Relaxed point defects in BeSnP2 (I-42d)

Each is one defect in a periodic cell, named by the atoms that it adds and removes. Nearby atoms may have rearranged, and its site needn't be the most stable one. Unless it was free, the lattice is the bulk crystal's, which may come from another functional.

One P vacancy (Be12P23Sn12, charge +1), loosely relaxed in r2SCAN:
47
Lattice="2.7041 -8.1124 -5.4374 2.7041 8.1124 -5.4374 8.1124 -2.7041 5.4374" pbc="T T T"
Be 5.44 -2.742 -8.132
Be 5.181 2.991 -7.902
P 6.791 -1.499 -6.926
P 4.036 1.609 -6.782
P 4.128 -3.893 -6.667
Be 8.11 -2.664 -5.513
Sn 10.782 -0.003 -5.456
Be 2.758 -2.72 -5.44
Sn 5.437 0.005 -5.448
Sn 5.41 5.422 -5.393
Sn 5.42 -5.616 -5.224
P 7.05 -4.035 -4.096
P 3.811 -1.354 -4.085
P 9.174 -1.35 -4.095
P 7.025 1.368 -4.068
P 3.78 4.038 -4.075
P 12.437 -4.089 -4.049
Sn 5.41 -7.883 -2.914
Be 8.155 -5.373 -2.725
Sn 5.437 -2.686 -2.719
Sn 10.795 -2.701 -2.732
Be 2.739 0.003 -2.737
Be 8.111 0.002 -2.739
Sn 5.386 2.696 -2.688
Sn 10.785 2.7 -2.74
Be 8.094 5.414 -2.722
P 9.443 -9.725 -1.375
P 6.786 -6.44 -1.369
P 1.38 -1.103 -1.387
P 6.808 -1.088 -1.36
P 9.452 1.079 -1.363
P 6.76 4.334 -1.372
P 4.07 -4.3 -1.34
P 9.512 -4.342 -1.35
P 4.073 1.038 -1.33
Be 10.574 5.09 -0.26
Be 5.416 -5.409 0
Sn 8.152 -2.714 -0.006
Be 5.459 -0.031 -0.021
Be 10.797 0.006 0.003
Sn 8.081 2.691 -0.009
P 9.741 -6.767 1.332
P 6.48 -4.028 1.344
P 4.338 -1.318 1.352
P 9.752 -1.349 1.373
P 6.508 1.33 1.384
Sn 8.153 0.006 2.749

One P vacancy (Be12P23Sn12, charge -1), loosely relaxed in r2SCAN:
47
Lattice="2.7041 -8.1124 -5.4374 2.7041 8.1124 -5.4374 8.1124 -2.7041 5.4374" pbc="T T T"
Be 5.456 -2.694 -8.15
Be 5.26 2.925 -7.938
P 4.106 -3.726 -6.831
P 6.815 -1.669 -6.767
P 4.082 1.582 -6.769
Be 2.755 -2.692 -5.485
Sn 10.779 0 -5.461
Be 8.117 -2.753 -5.425
Sn 5.482 -0.056 -5.433
Be 2.725 2.704 -5.429
Sn 5.15 -5.537 -5.259
P 7.024 -4.104 -4.109
P 12.481 -4.034 -4.083
P 3.8 -1.354 -4.075
P 9.188 -1.365 -4.076
P 7.043 1.373 -4.067
P 3.813 4.056 -4.082
Sn 5.139 -7.958 -2.873
Sn 5.462 -2.712 -2.754
Be 8.1 -5.403 -2.725
Sn 10.819 -2.702 -2.731
Be 2.761 0.027 -2.724
Be 8.119 0.002 -2.728
Sn 5.383 2.682 -2.673
P 9.462 -9.706 -1.392
P 6.756 -6.515 -1.395
P 9.469 -4.327 -1.359
P 1.414 -1.101 -1.381
P 6.762 -1.06 -1.358
P 9.491 1.08 -1.362
P 6.787 4.322 -1.364
P 4.1 -4.309 -1.337
P 4.024 1.109 -1.31
Be 10.636 5.172 -0.259
Be 5.463 -5.437 -0.015
Sn 8.126 -2.683 -0.007
Be 5.387 -0.004 -0.015
Sn 8.121 2.7 0.002
Sn 2.769 -2.678 0.065
P 9.795 -6.794 1.322
P 6.505 -4.05 1.353
P 4.322 -1.292 1.418
P 9.749 -1.339 1.37
P 6.49 1.347 1.354
Sn 8.142 -5.422 2.689
Be 5.407 -2.703 2.698
Sn 8.157 0.064 2.733

One Be vacancy (Be11P24Sn12, charge -2), loosely relaxed in r2SCAN:
47
Lattice="2.7041 -8.1124 -5.4374 2.7041 8.1124 -5.4374 8.1124 -2.7041 5.4374" pbc="T T T"
Be 5.374 -2.715 -8.166
P 4.058 -3.812 -6.793
P 6.767 -1.627 -6.803
P 4.065 1.617 -6.799
Sn 5.363 -5.443 -5.382
Be 8.123 -2.702 -5.446
Sn 5.422 -0.004 -5.443
P 3.742 -6.814 -4.099
P 7.034 -4.048 -4.082
P 12.485 -4.02 -4.083
P 3.795 -1.362 -4.093
P 9.213 -1.36 -4.074
P 7.032 1.359 -4.068
P 3.788 4.057 -4.085
Sn 5.387 -8.069 -2.737
Be 2.748 -5.43 -2.739
Be 8.108 -5.414 -2.725
Sn 5.407 -2.713 -2.716
Sn 10.846 -2.746 -2.733
Be 2.698 -0.04 -2.73
Be 8.129 -0.005 -2.725
Sn 5.401 2.716 -2.702
P 1.332 -1.059 -1.361
P 6.765 -1.082 -1.359
P 4.037 1.083 -1.358
P 9.466 1.092 -1.356
P 6.781 4.33 -1.353
P 9.478 -9.776 -1.346
P 6.77 -6.489 -1.342
P 4.056 -4.332 -1.341
P 9.452 -4.328 -1.346
Sn 8.143 -8.151 -0.045
Be 5.421 -5.407 -0.002
Be 10.816 -5.433 -0.013
Sn 2.68 -2.664 -0.043
Sn 8.11 -2.705 0.015
Be 5.398 0.002 -0.011
Be 10.816 -0.007 -0.01
Sn 8.159 2.734 0.055
P 9.737 -6.786 1.35
P 6.484 1.356 1.342
P 6.491 -4.063 1.371
P 4.308 -1.342 1.354
P 9.725 -1.343 1.368
Sn 8.158 -5.396 2.729
Be 5.409 -2.669 2.709
Sn 8.057 -0.024 2.743

One Be vacancy (Be11P24Sn12, charge -1, atomic moments summing to 0.5 μB), loosely relaxed in r2SCAN:
47
Lattice="2.7041 -8.1124 -5.4374 2.7041 8.1124 -5.4374 8.1124 -2.7041 5.4374" pbc="T T T"
Be 5.37 -2.699 -8.154
P 4.062 -3.805 -6.775
P 6.76 -1.627 -6.791
P 4.062 1.616 -6.798
Sn 5.378 -5.435 -5.374
Be 8.122 -2.704 -5.443
Sn 10.866 -0.063 -5.445
Sn 5.417 0.001 -5.44
Be 8.118 2.689 -5.437
P 3.759 -6.831 -4.109
P 7.041 -4.048 -4.07
P 12.468 -4.014 -4.077
P 3.79 -1.363 -4.081
P 9.212 -1.367 -4.067
P 7.027 1.358 -4.065
P 3.774 4.061 -4.075
Be 2.723 0.027 -2.754
Sn 5.386 -8.077 -2.717
Be 2.738 -5.441 -2.723
Be 8.111 -5.418 -2.716
Sn 5.413 -2.709 -2.71
Sn 10.835 -2.748 -2.716
Be 8.126 -0.003 -2.725
Sn 5.404 2.72 -2.704
Sn 10.811 2.692 -2.729
P 1.352 -1.056 -1.444
P 6.766 -1.078 -1.358
P 4.047 1.096 -1.352
P 6.783 -6.508 -1.336
P 4.046 -4.326 -1.35
P 9.452 -4.34 -1.336
P 9.453 1.091 -1.348
P 6.773 4.327 -1.35
Be 10.814 -5.429 -0.001
Sn 2.668 -2.661 0.002
Sn 8.113 -2.703 0.003
Be 5.405 0.003 -0.011
Be 10.823 0.007 -0.022
Sn 8.149 2.738 0.058
P 6.48 -4.069 1.345
P 9.734 -1.327 1.344
P 9.753 -6.786 1.366
P 4.315 -1.331 1.363
P 6.48 1.353 1.35
Be 5.391 -2.717 2.688
Sn 8.096 0.002 2.724
P 6.78 -1.677 4.014

One Sn vacancy (Be12P24Sn11, charge -4), loosely relaxed in r2SCAN:
47
Lattice="2.7041 -8.1124 -5.4374 2.7041 8.1124 -5.4374 8.1124 -2.7041 5.4374" pbc="T T T"
Be 5.404 -0.016 -10.862
Be 5.502 -2.704 -8.128
Be 5.347 2.695 -8.132
Sn 7.987 -0.1 -8.026
P 4.067 -3.779 -6.79
P 6.648 -1.605 -6.67
P 4.172 1.598 -6.7
Be 8.067 -2.703 -5.501
Be 2.777 2.697 -5.508
Sn 5.417 -5.424 -5.436
Be 2.713 -2.651 -5.411
Sn 10.779 -0.009 -5.413
Be 8.093 2.658 -5.409
Sn 5.426 5.385 -5.433
P 3.82 -1.258 -4.194
P 7.006 1.269 -4.178
P 3.787 -6.773 -4.061
P 7.009 -4.04 -4.069
P 9.184 -1.402 -4.073
P 3.802 4.024 -4.08
P 12.443 -4.055 -4.041
Sn 5.301 -2.609 -2.818
Be 2.725 -0.067 -2.779
Be 8.103 0.053 -2.786
Sn 5.504 2.614 -2.828
Be 8.104 -5.405 -2.731
Sn 10.817 2.698 -2.721
Be 8.092 5.404 -2.735
Sn 10.911 -2.597 -2.616
P 9.449 -9.741 -1.355
P 6.748 -6.507 -1.378
P 4.079 -4.324 -1.368
P 9.472 -4.312 -1.378
P 6.762 -1.072 -1.398
P 4.06 1.08 -1.387
P 6.733 4.321 -1.364
P 1.355 -1.084 -1.349
P 9.478 1.073 -1.343
Sn 8.113 -2.691 -0.022
Be 5.408 -0.008 -0.031
Sn 8.128 2.733 -0.016
P 9.737 -6.739 1.328
P 6.49 -4.059 1.344
P 9.748 -1.335 1.342
P 6.501 1.349 1.349
P 4.304 -1.317 1.368
Sn 8.127 -0.001 2.731

One Sn vacancy (Be12P24Sn11, charge -2, atomic moments summing to 1 μB), relaxed in r2SCAN:
47
Lattice="2.7041 -8.1124 -5.4374 2.7041 8.1124 -5.4374 8.1124 -2.7041 5.4374" pbc="T T T"
Be 5.429 -2.698 -8.118
Sn 8.067 -0.024 -8.096
P 4.044 -3.788 -6.778
P 4.079 1.693 -6.769
P 6.767 -1.649 -6.749
Sn 5.429 -5.413 -5.44
Be 2.714 -2.666 -5.397
Be 8.101 -2.717 -5.417
Sn 10.801 -0.012 -5.405
Be 2.725 2.703 -5.411
Be 8.109 2.689 -5.445
P 3.83 -1.244 -4.234
P 7.043 1.309 -4.185
P 3.79 -6.767 -4.077
P 12.444 -4.057 -4.054
P 7.007 -4.04 -4.053
P 9.2 -1.396 -4.052
P 3.799 4.047 -4.049
Sn 5.304 -2.592 -2.84
Be 2.733 -0.073 -2.786
Be 8.083 0.018 -2.776
Sn 5.455 2.599 -2.812
Be 2.714 -5.407 -2.706
Be 8.108 -5.403 -2.73
Be 8.093 5.398 -2.728
Sn 10.868 -2.684 -2.632
P 9.447 -9.744 -1.352
P 6.775 -6.495 -1.361
P 4.094 -4.303 -1.378
P 1.36 -1.083 -1.352
P 6.745 -1.076 -1.395
P 4.045 1.059 -1.382
P 9.473 1.059 -1.364
P 6.726 4.302 -1.383
P 9.453 -4.336 -1.348
Sn 2.718 -2.722 -0.002
Sn 8.098 -2.685 -0.014
Be 5.405 -0.007 -0.029
Sn 8.117 2.709 -0.006
Be 10.814 5.396 0.002
P 6.484 1.349 1.349
P 9.738 -6.757 1.358
P 6.487 -4.06 1.355
P 9.734 -1.352 1.368
P 4.317 -1.335 1.368
Sn 8.118 -5.408 2.718
Sn 8.11 -0.002 2.719

One Sn vacancy (Be12P24Sn11, charge -3, atomic moments summing to 0.5 μB), relaxed in r2SCAN:
47
Lattice="2.7041 -8.1124 -5.4374 2.7041 8.1124 -5.4374 8.1124 -2.7041 5.4374" pbc="T T T"
Be 5.441 -2.705 -8.146
Sn 8.048 -0.039 -8.081
Be 5.384 2.701 -8.142
P 4.052 -3.779 -6.785
P 6.722 -1.643 -6.764
P 4.13 1.619 -6.753
Sn 5.429 -5.412 -5.445
Be 8.07 -2.695 -5.437
Be 2.716 -2.648 -5.4
Sn 10.792 -0.009 -5.406
Be 2.769 2.68 -5.442
Be 8.092 2.658 -5.398
Sn 5.419 5.381 -5.44
Be 2.702 8.099 -5.432
P 3.836 -1.249 -4.208
P 7.002 1.251 -4.186
P 3.789 -6.762 -4.075
P 12.429 -4.051 -4.056
P 7.002 -4.035 -4.052
P 9.184 -1.385 -4.059
P 3.81 4.028 -4.061
Sn 5.296 -2.6 -2.81
Be 2.735 -0.071 -2.777
Be 8.101 0.053 -2.77
Sn 5.501 2.595 -2.826
Be 8.105 -5.403 -2.727
Sn 10.822 2.699 -2.717
Be 8.088 5.403 -2.727
Sn 10.873 -2.64 -2.636
P 9.449 -9.742 -1.354
P 6.762 -6.495 -1.359
P 4.086 -4.325 -1.363
P 9.462 -4.32 -1.363
P 6.757 -1.068 -1.393
P 4.058 1.076 -1.385
P 6.705 4.333 -1.37
P 1.358 -1.083 -1.35
P 9.493 1.057 -1.343
Sn 8.101 -2.689 -0.017
Be 5.407 -0.003 -0.03
Sn 8.116 2.724 -0.025
P 9.741 -6.743 1.34
P 6.486 -4.061 1.355
P 4.311 -1.329 1.361
P 9.742 -1.349 1.359
P 6.494 1.352 1.35
Sn 8.121 0.001 2.726

One Sn vacancy (Be12P24Sn11, charge -1, atomic moments summing to 0.5 μB), loosely relaxed in r2SCAN:
47
Lattice="2.7041 -8.1124 -5.4374 2.7041 8.1124 -5.4374 8.1124 -2.7041 5.4374" pbc="T T T"
Be 5.413 -2.713 -8.154
Sn 8.084 -0.01 -8.119
Be 5.407 2.698 -8.148
P 4.053 -3.782 -6.789
P 6.818 -1.726 -6.825
P 4.046 1.686 -6.781
Be 8.09 2.683 -5.469
Sn 5.415 -5.408 -5.437
Be 2.739 -2.651 -5.429
Be 8.105 -2.719 -5.404
Sn 10.809 -0.001 -5.42
Be 2.707 2.684 -5.411
P 3.84 -1.24 -4.189
P 3.78 -6.768 -4.074
P 7.011 -4.044 -4.057
P 12.444 -4.048 -4.066
P 9.206 -1.389 -4.066
P 7.074 1.351 -4.083
P 3.788 4.042 -4.078
Sn 5.344 -2.609 -2.802
Be 2.733 -0.037 -2.77
Sn 5.413 2.639 -2.766
Be 8.109 -5.404 -2.731
Sn 10.856 -2.687 -2.65
Be 8.099 -0.025 -2.744
Be 8.092 5.402 -2.731
P 9.447 -9.744 -1.354
P 6.771 -6.491 -1.365
P 4.076 -4.308 -1.389
P 9.459 -4.337 -1.356
P 1.365 -1.081 -1.365
P 6.753 -1.082 -1.365
P 4.039 1.065 -1.364
P 9.46 1.064 -1.368
P 6.729 4.315 -1.383
Sn 2.713 -2.718 -0.013
Sn 8.103 -2.707 -0.012
Be 5.404 -0.003 -0.016
Sn 8.113 2.713 -0.003
P 9.752 -6.741 1.352
P 6.477 -4.072 1.36
P 9.718 -1.351 1.37
P 4.317 -1.342 1.36
P 6.484 1.351 1.353
Sn 8.118 -5.411 2.721
Sn 8.105 0.003 2.73
Be 8.114 -2.712 5.43

One interstitial P atom (Be12P25Sn12, charge +1), loosely relaxed in r2SCAN:
49
Lattice="2.7041 -8.1124 -5.4374 2.7041 8.1124 -5.4374 8.1124 -2.7041 5.4374" pbc="T T T"
Be 5.408 -2.679 -8.207
Be 5.48 2.744 -7.282
P 4.058 -3.75 -6.891
P 6.744 -1.598 -6.825
P 3.991 1.519 -6.605
Sn 5.541 -5.368 -5.655
Sn 10.685 -0.072 -5.612
Be 8.115 -2.693 -5.486
Sn 5.438 -0.074 -5.333
Be 8.258 2.663 -5.286
Sn 5.395 5.511 -5.262
P 3.861 -6.849 -4.494
P 7.016 -4.04 -4.124
P 12.456 -4.041 -4.138
P 3.747 -1.406 -4.076
P 9.175 -1.347 -4.108
P 7.092 1.313 -4.047
P 3.782 4.051 -4.047
P 3.238 -4.908 -3.748
Be 8.12 -5.385 -2.802
Sn 10.852 -2.655 -2.796
Be 2.727 -0.015 -2.758
Sn 5.467 2.697 -2.761
Sn 5.34 -8.019 -2.724
Sn 5.326 -2.807 -2.703
Be 8.113 -0.045 -2.695
Sn 10.872 2.632 -2.676
P 9.466 -4.257 -1.478
P 4.14 1.036 -1.459
P 6.728 -6.401 -1.42
P 1.418 -1.134 -1.392
P 6.744 -1.136 -1.377
P 6.773 4.336 -1.386
P 9.477 1.029 -1.341
P 4.196 -4.217 -0.909
Be 10.837 -5.291 -0.188
Be 10.743 5.305 -0.176
Sn 8.133 -2.709 -0.02
Be 5.432 -0.008 -0.043
Sn 8.118 2.701 -0.033
Be 10.777 -0.007 0.075
P 9.583 -6.643 0.955
P 6.482 1.356 1.311
P 6.59 -4.079 1.431
P 9.72 -1.364 1.386
P 4.333 -1.241 1.426
Be 5.4 -2.71 2.677
Sn 8.095 0.016 2.676
P 6.734 -1.637 3.993

One interstitial P atom (Be12P25Sn12, charge +3), loosely relaxed in r2SCAN:
49
Lattice="2.7041 -8.1124 -5.4374 2.7041 8.1124 -5.4374 8.1124 -2.7041 5.4374" pbc="T T T"
Be 5.365 -2.665 -8.119
Sn 8.097 0.03 -8.136
P 4.209 1.519 -6.931
P 4.056 -3.782 -6.754
P 6.756 -1.627 -6.797
Be 2.948 2.535 -5.7
Sn 5.42 -5.391 -5.399
Be 2.695 -2.673 -5.416
Be 8.068 -2.699 -5.438
Sn 5.453 -0.036 -5.403
Sn 10.759 0.025 -5.382
P 3.787 -6.755 -4.087
P 7.033 -4.039 -4.058
P 12.426 -4.049 -4.111
P 9.171 -1.373 -4.057
P 3.781 -1.333 -4.065
P 7.086 1.352 -4.054
P 3.902 4.098 -4.07
Be 2.762 -5.372 -2.783
Be 8.083 -5.389 -2.693
Sn 5.403 -2.702 -2.718
Sn 10.789 -2.739 -2.73
Be 8.061 -0.092 -2.72
Be 2.79 0.019 -2.692
Sn 5.439 2.593 -2.661
Be 8.082 5.405 -2.726
P 4.051 -4.327 -1.358
P 1.345 -0.984 -1.378
P 9.416 1.146 -1.357
P 6.659 4.384 -1.419
P 9.353 -9.792 -1.267
P 6.748 -6.467 -1.338
P 9.458 -4.324 -1.328
P 6.717 -1.064 -1.339
P 4.044 1.071 -1.302
Sn 2.781 -2.587 -0.105
Be 10.803 -10.789 0.01
Be 5.414 -5.384 0.003
Sn 8.058 -2.697 -0.044
Be 5.393 -0.004 0.024
Sn 7.956 2.834 0.013
P 9.86 0.969 1.01
P 9.739 -6.748 1.365
P 6.479 -4.042 1.386
P 4.318 -1.329 1.397
P 9.695 -1.297 1.414
P 6.444 1.345 1.392
Sn 8.172 -5.338 2.702
Sn 7.932 0.011 2.923

One interstitial P atom (Be12P25Sn12, charge -1), loosely relaxed in r2SCAN:
49
Lattice="2.7041 -8.1124 -5.4374 2.7041 8.1124 -5.4374 8.1124 -2.7041 5.4374" pbc="T T T"
Be 5.434 -2.743 -8.159
P 6.762 -1.616 -6.799
P 4.059 1.652 -6.809
P 4.133 -3.785 -6.738
Be 8.142 -2.675 -5.482
Sn 5.494 -5.446 -5.442
Sn 5.406 0.022 -5.446
Be 2.703 2.697 -5.413
Be 2.752 8.055 -5.392
P 8.879 -6.284 -4.417
P 3.826 -6.775 -4.088
P 7.087 -4.053 -4.104
P 3.791 -1.41 -4.139
P 9.213 -1.346 -4.083
P 7.051 1.374 -4.096
P 3.791 4.044 -4.09
P 12.485 -4.055 -4.019
Sn 5.4 -2.75 -2.828
Be 2.764 -0.154 -2.751
Sn 5.446 -8.13 -2.734
Be 2.725 -5.421 -2.74
Be 8.101 -5.336 -2.669
Sn 10.821 -2.707 -2.696
Be 8.096 -0.002 -2.743
Sn 5.427 2.725 -2.723
Sn 10.782 2.657 -2.694
P 6.713 -1.128 -1.506
P 4.029 1.039 -1.468
P 6.774 4.488 -1.498
P 6.795 -6.502 -1.367
P 4.067 -4.34 -1.384
P 1.368 -1.114 -1.377
P 9.483 -9.846 -1.27
P 9.456 -4.32 -1.337
P 9.365 1.07 -1.254
Be 5.386 -0.007 -0.129
Sn 8.101 2.916 -0.066
Sn 8.157 -8.127 -0.002
Be 5.43 -5.404 -0.034
Be 10.805 -5.433 -0.034
Sn 2.727 -2.709 -0.005
Sn 8.098 -2.621 0.019
P 7.387 0.064 0.938
P 6.511 -4.063 1.334
P 4.38 -1.305 1.288
P 9.751 -6.76 1.361
P 9.949 -1.493 1.38
Be 5.471 -2.644 2.616
Sn 8.438 -0.28 2.999

One interstitial P atom (Be12P25Sn12, charge +2, atomic moments summing to 0.6 μB), loosely relaxed in r2SCAN:
49
Lattice="2.7041 -8.1124 -5.4374 2.7041 8.1124 -5.4374 8.1124 -2.7041 5.4374" pbc="T T T"
Sn 8.09 0.035 -8.12
Be 5.369 -2.605 -8.019
P 4.13 1.533 -7
P 4.058 -3.757 -6.708
P 6.757 -1.57 -6.718
Sn 5.423 -5.379 -5.385
Be 2.7 -2.668 -5.407
Be 8.092 -2.724 -5.442
Be 13.505 -2.691 -5.419
Sn 5.36 0.024 -5.413
Sn 10.747 0.027 -5.392
P 3.797 -6.757 -4.095
P 12.476 -4.075 -4.088
P 9.147 -1.384 -4.099
P 7.022 1.392 -4.119
P 7.038 -4.03 -4.038
P 3.773 -1.33 -4.034
P 3.971 4.201 -3.749
Be 7.972 -0.077 -2.863
Be 2.744 -5.378 -2.807
Sn 10.777 -2.772 -2.81
Be 8.1 -5.382 -2.692
Sn 5.405 -2.691 -2.697
Be 8.08 5.409 -2.688
Be 2.774 -0.028 -2.629
Sn 5.51 2.604 -2.555
P 9.292 1.197 -1.698
P 4.033 -4.332 -1.369
P 6.726 -1.016 -1.352
P 6.752 -6.455 -1.346
P 9.471 -4.306 -1.333
P 1.332 -1.054 -1.338
P 4.051 1.063 -1.263
P 6.781 4.313 -1.291
P 9.355 -9.778 -1.246
Be 10.723 -0.063 -0.811
Sn 8.115 -2.635 -0.061
Be 5.413 -5.354 -0.024
Sn 2.737 -2.674 -0.023
Be 5.395 -0.006 0.065
Sn 8.133 2.65 0.061
P 10.186 0.702 1.034
P 9.734 -6.742 1.337
P 6.484 -3.955 1.329
P 4.305 -1.344 1.414
P 6.468 1.335 1.423
P 9.659 -1.349 1.614
Sn 8.153 -5.305 2.606
Sn 7.956 0.034 2.959

One interstitial Sn atom (Be12P24Sn13, charge +4), relaxed in r2SCAN:
49
Lattice="2.7041 -8.1124 -5.4374 2.7041 8.1124 -5.4374 8.1124 -2.7041 5.4374" pbc="T T T"
Be 5.406 2.685 -8.168
Sn 8.105 0.005 -8.112
Be 5.415 -2.675 -8.028
P 4.046 -3.793 -6.789
P 4.061 1.671 -6.783
P 6.733 -1.585 -6.749
Sn 10.828 -0.058 -5.473
Be 2.699 -8.038 -5.395
Sn 5.381 -5.397 -5.41
Be 8.036 -2.717 -5.441
Sn 5.36 0.003 -5.422
P 7.023 -4.069 -4.078
P 3.759 -1.385 -4.085
P 9.167 -1.37 -4.121
P 7.042 1.341 -4.118
P 3.794 -6.778 -4.046
P 12.323 -3.967 -3.955
P 3.99 4.09 -3.871
Be 7.969 -0.121 -2.862
Be 2.806 0.08 -2.857
Be 8.058 -5.416 -2.71
Sn 5.414 -2.711 -2.747
Sn 5.509 2.501 -2.573
Sn 10.63 -2.586 -2.547
P 4.116 -4.404 -1.405
P 6.735 -1.067 -1.374
P 9.325 1.141 -1.403
P 6.676 4.393 -1.402
P 6.783 -6.518 -1.337
P 9.412 -4.365 -1.332
P 1.415 -1.198 -1.335
P 3.977 1.018 -1.3
Sn 10.794 2.632 -0.061
Be 5.442 -5.439 -0.038
Be 10.817 -5.413 -0.035
Sn 8.089 -2.675 -0.031
Be 10.762 -0.096 -0.022
Be 5.405 -0.011 -0.013
Sn 3.04 -2.753 0.067
Sn 7.801 2.787 0.091
P 9.793 -6.841 1.286
P 6.437 -4.015 1.3
P 9.698 -1.333 1.368
P 6.397 1.288 1.432
P 4.422 -1.279 1.453
Sn 8.109 -5.441 2.387
Be 5.442 -2.719 2.732
Sn 8.1 -0.001 2.753
P 6.784 -1.681 4.079

One interstitial Sn atom (Be12P24Sn13, charge +2), loosely relaxed in r2SCAN:
49
Lattice="2.7041 -8.1124 -5.4374 2.7041 8.1124 -5.4374 8.1124 -2.7041 5.4374" pbc="T T T"
Be 5.563 -2.599 -8.074
P 4.12 1.6 -6.861
P 4.08 -3.844 -6.731
P 6.793 -1.541 -6.744
Be 2.814 2.617 -5.578
Sn 5.461 -5.443 -5.386
Be 2.707 -2.701 -5.436
Be 8.066 -2.67 -5.416
Sn 5.394 0.022 -5.405
Sn 10.767 0.016 -5.362
P 3.785 -6.764 -4.072
P 7.067 -4.055 -4.068
P 12.4 -4.005 -4.112
P 3.791 -1.371 -4.077
P 7.059 1.354 -4.086
P 4.003 4.085 -4.133
P 9.163 -1.359 -4.044
Be 2.737 -5.389 -2.754
Sn 5.434 -8.064 -2.713
Be 8.132 -5.415 -2.715
Sn 5.433 -2.708 -2.733
Sn 10.779 -2.704 -2.691
Be 2.728 -0.047 -2.713
Be 8.073 -0.025 -2.734
Sn 5.422 2.61 -2.704
P 6.568 4.476 -1.497
P 4.089 -4.339 -1.384
P 1.361 -1.061 -1.357
P 6.763 -1.077 -1.36
P 4.046 1.047 -1.352
P 9.423 1.134 -1.434
P 6.791 -6.474 -1.345
P 9.471 -4.353 -1.346
P 9.285 -9.909 -1.186
Sn 7.888 2.891 -0.206
Sn 2.846 -2.616 -0.09
Be 5.427 -5.4 -0.014
Sn 8.081 -2.732 -0.03
Be 0.033 -0.01 0.014
Be 5.433 0.006 -0.026
P 9.748 -6.756 1.362
P 6.473 -4.053 1.361
P 9.7 -1.427 1.399
P 4.364 -1.28 1.361
P 6.493 1.328 1.371
Sn 9.579 1.339 1.374
Sn 8.143 -5.369 2.69
Be 5.361 -2.703 2.662
Sn 7.892 -0.222 2.951

One interstitial Sn atom (Be12P24Sn13, charge +3, atomic moments summing to 0.6 μB), loosely relaxed in r2SCAN:
49
Lattice="2.7041 -8.1124 -5.4374 2.7041 8.1124 -5.4374 8.1124 -2.7041 5.4374" pbc="T T T"
Be 5.588 -2.602 -8.077
P 4.119 1.594 -6.872
P 4.06 -3.855 -6.764
P 6.79 -1.545 -6.736
Be 2.838 2.625 -5.579
Sn 5.46 -5.455 -5.396
Be 8.062 -2.677 -5.41
Sn 5.393 0.023 -5.399
Sn 10.756 0.024 -5.36
P 3.779 -6.766 -4.076
P 7.053 -4.059 -4.071
P 12.402 -4.034 -4.116
P 3.785 -1.368 -4.085
P 7.069 1.356 -4.087
P 4.017 4.092 -4.126
P 9.164 -1.368 -4.042
Be 2.735 -5.387 -2.758
Sn 5.426 -8.069 -2.714
Be 8.12 -5.409 -2.712
Sn 5.421 -2.713 -2.734
Sn 10.767 -2.716 -2.68
Be 2.747 -0.034 -2.71
Be 8.07 -0.041 -2.73
Sn 5.425 2.595 -2.7
P 6.577 4.465 -1.491
P 6.781 -6.476 -1.35
P 4.08 -4.341 -1.379
P 6.752 -1.078 -1.366
P 1.363 -1.044 -1.372
P 9.414 1.149 -1.405
P 9.454 -4.348 -1.338
P 4.059 1.042 -1.341
P 9.283 -9.902 -1.187
Sn 7.889 2.889 -0.191
Sn 2.845 -2.597 -0.112
Be 5.429 -5.395 -0.017
Be 10.799 -5.391 -0.002
Sn 8.071 -2.715 -0.036
Be 0.044 -0.013 0.001
Be 5.44 -0.007 -0.018
P 9.748 -6.758 1.358
P 6.482 -4.055 1.365
P 9.7 -1.39 1.408
P 4.358 -1.288 1.369
P 6.504 1.332 1.376
Sn 9.619 1.334 1.376
Sn 8.156 -5.36 2.692
Be 5.368 -2.711 2.66
Sn 7.884 -0.218 2.945

One interstitial Sn atom (Be12P24Sn13, charge +1, atomic moments summing to 0.4 μB), loosely relaxed in r2SCAN:
49
Lattice="2.7041 -8.1124 -5.4374 2.7041 8.1124 -5.4374 8.1124 -2.7041 5.4374" pbc="T T T"
Be 5.573 -2.591 -8.084
P 4.12 1.614 -6.87
P 4.12 -3.78 -6.724
P 6.802 -1.553 -6.738
Be 2.807 2.603 -5.575
Sn 5.463 -5.428 -5.406
Be 2.716 -2.691 -5.435
Be 8.074 -2.675 -5.409
Sn 5.399 0.03 -5.415
Sn 10.758 0.012 -5.362
P 3.786 -6.757 -4.083
P 7.079 -4.063 -4.066
P 12.428 -4.017 -4.108
P 3.786 -1.364 -4.074
P 7.066 1.36 -4.072
P 3.95 4.085 -4.149
P 9.15 -1.362 -4.038
Be 2.743 -5.386 -2.758
Sn 5.433 -8.063 -2.706
Be 8.145 -5.419 -2.719
Sn 5.436 -2.708 -2.737
Sn 10.794 -2.709 -2.704
Be 2.729 -0.041 -2.718
Be 8.075 -0.024 -2.731
Sn 5.395 2.636 -2.72
P 6.557 4.504 -1.507
P 4.093 -4.345 -1.386
P 1.365 -1.052 -1.36
P 6.761 -1.07 -1.359
P 4.046 1.038 -1.355
P 9.444 1.086 -1.433
P 6.792 -6.454 -1.346
P 9.476 -4.359 -1.349
P 9.251 -9.952 -1.169
Sn 7.89 2.892 -0.231
Sn 2.826 -2.632 -0.071
Be 5.423 -5.403 -0.009
Sn 8.094 -2.727 -0.02
Be 0.034 -0.013 0.015
Be 5.433 0.01 -0.026
P 9.758 -6.751 1.355
P 6.469 -4.062 1.363
P 9.725 -1.427 1.39
P 4.37 -1.277 1.355
P 6.481 1.316 1.375
Sn 9.536 1.331 1.387
Sn 8.138 -5.383 2.706
Be 5.356 -2.706 2.652
Sn 7.884 -0.235 2.999
